Relaxed crystal structures

ZrSiSe4 (P63/mmc), relaxed in r2SCAN+rVV10:
{"group": "P6_3/mmc", "cell": {"a": 3.586, "c": 27.801}, "sites": [["Zr", "2c", "1/3", "2/3", 0.25], ["Si", "2a", 0, 0, 0], ["Se", "4f", "1/3", "2/3", 0.5504], ["Se", "4f", "1/3", "2/3", 0.6887]]}

ZrSiSe4 (C2/m), relaxed in r2SCAN+rVV10:
{"group": "C2/m", "cell": {"a": 11.967, "b": 7.832, "c": 6.727, "beta": 90.99}, "sites": [["Zr", "4g", 0, 0.2516, 0], ["Si", "4i", 0.2998, 0, 0.17], ["Se", "4i", 0.1065, 0, 0.2137], ["Se", "4i", 0.3606, 0, 0.8481], ["Se", "8j", 0.3701, 0.2366, 0.3128]]}

ZrSiSe4 (P21/c), relaxed in r2SCAN+rVV10:
{"group": "P2_1/c", "cell": {"a": 12.686, "b": 7.648, "c": 6.457, "beta": 90.84}, "sites": [["Zr", "4e", 0.5004, 0.8746, 0.2504], ["Si", "4e", 0.935, 0.8599, 0.9157], ["Se", "4e", 0.1147, 0.8802, 0.9414], ["Se", "4e", 0.8663, 0.6244, 0.0847], ["Se", "4e", 0.3758, 0.8746, 0.5822], ["Se", "4e", 0.376, 0.3757, 0.5816]]}

ZrSiSe4 (Cmc21), relaxed in r2SCAN+rVV10:
{"group": "Cmc2_1", "cell": {"a": 3.702, "b": 15.062, "c": 10.283}, "sites": [["Zr", "4a", 0, 0.3465, 0.25], ["Si", "4a", 0, 0.2246, 0.0461], ["Se", "4a", 0, 0.9794, 0.2737], ["Se", "4a", 0, 0.9036, 0.0723], ["Se", "4a", 0, 0.7223, 0.3311], ["Se", "4a", 0, 0.3765, 0.5255]]}

ZrSiSe4 (I41/acd), relaxed in r2SCAN+rVV10:
{"group": "I4_1/acd", "origin": 2, "cell": {"a": 11.046, "c": 19.205}, "sites": [["Zr", "8a", 0, 0.25, 0.375], ["Zr", "8b", 0, 0.25, 0.125], ["Si", "16e", 0.0294, 0, 0.25], ["Se", "32g", 0.1342, 0.1746, 0.2406], ["Se", "32g", 0.9234, 1.0165, 0.348]]}

ZrSiSe4 (P21/c), relaxed in r2SCAN+rVV10:
{"group": "P2_1/c", "cell": {"a": 13.578, "b": 7.647, "c": 6.456, "beta": 109.09}, "sites": [["Zr", "4e", 0.4997, 0.875, 0.2493], ["Si", "4e", 0.9353, 0.8602, 0.8733], ["Se", "4e", 0.1129, 0.8793, 0.0152], ["Se", "4e", 0.8669, 0.6251, 0.9974], ["Se", "4e", 0.377, 0.8752, 0.5006], ["Se", "4e", 0.3776, 0.3752, 0.5015]]}

ZrSiSe4 (P2/m), relaxed in r2SCAN+rVV10:
{"group": "P2/m", "cell": {"a": 12.707, "b": 3.663, "c": 6.645, "beta": 89.15}, "sites": [["Zr", "1g", 0.5, 0, 0.5], ["Zr", "1e", 0.5, 0.5, 0], ["Si", "2m", 0.9333, 0, 0.1792], ["Se", "2m", 0.1124, 0, 0.1503], ["Se", "2n", 0.8657, 0.5, 0.3553], ["Se", "2m", 0.3751, 0, 0.8335], ["Se", "2n", 0.3753, 0.5, 0.3328]]}

ZrSiSe4 (P21/c), relaxed in r2SCAN+rVV10:
{"group": "P2_1/c", "cell": {"a": 38.34, "b": 7.643, "c": 6.454, "beta": 97.18}, "sites": [["Zr", "4e", 0.5, 0.875, 0.25], ["Zr", "4e", 0.3372, 0.8747, 0.1369], ["Zr", "4e", 0.3371, 0.125, 0.6363], ["Si", "4e", 0.9778, 0.8616, 0.9023], ["Si", "4e", 0.1483, 0.8614, 0.6791], ["Si", "4e", 0.1922, 0.1399, 0.8756], ["Se", "4e", 0.0377, 0.8772, 0.9633], ["Se", "4e", 0.9542, 0.6277, 0.0566], ["Se", "4e", 0.2082, 0.8794, 0.7416], ["Se", "4e", 0.1323, 0.1221, 0.8122], ["Se", "4e", 0.1248, 0.6275, 0.8333], ["Se", "4e", 0.2152, 0.3756, 0.7216], ["Se", "4e", 0.4586, 0.875, 0.5547], ["Se", "4e", 0.4586, 0.375, 0.5547], ["Se", "4e", 0.2957, 0.8747, 0.4416], ["Se", "4e", 0.2958, 0.3756, 0.4411], ["Se", "4e", 0.3785, 0.1251, 0.3319], ["Se", "4e", 0.3786, 0.6249, 0.3319]]}

ZrSiSe4 (Cmcm), relaxed in r2SCAN+rVV10:
{"group": "Cmcm", "cell": {"a": 7.181, "b": 10.725, "c": 7.792}, "sites": [["Zr", "4a", 0, 0, 0], ["Si", "4c", 0, 0.3435, 0.25], ["Se", "8f", 0, 0.2467, -0.002], ["Se", "8g", 0.237, 0.4974, 0.25]]}

ZrSiSe4 (P21/c), relaxed in r2SCAN+rVV10:
{"group": "P2_1/c", "cell": {"a": 25.401, "b": 7.641, "c": 6.453, "beta": 94.52}, "sites": [["Zr", "4e", 0.1223, 0.1251, 0.2841], ["Zr", "4e", 0.1224, 0.6249, 0.2844], ["Si", "4e", 0.3391, 0.1396, 0.3588], ["Si", "4e", 0.4054, 0.6385, 0.7152], ["Se", "4e", 0.0601, 0.1247, 0.6002], ["Se", "4e", 0.0601, 0.6253, 0.6004], ["Se", "4e", 0.1844, 0.1246, 0.9685], ["Se", "4e", 0.1848, 0.6251, 0.9681], ["Se", "4e", 0.3046, 0.1242, 0.6774], ["Se", "4e", 0.3153, 0.6212, 0.705], ["Se", "4e", 0.4291, 0.1223, 0.3678], ["Se", "4e", 0.4407, 0.6275, 0.3978]]}
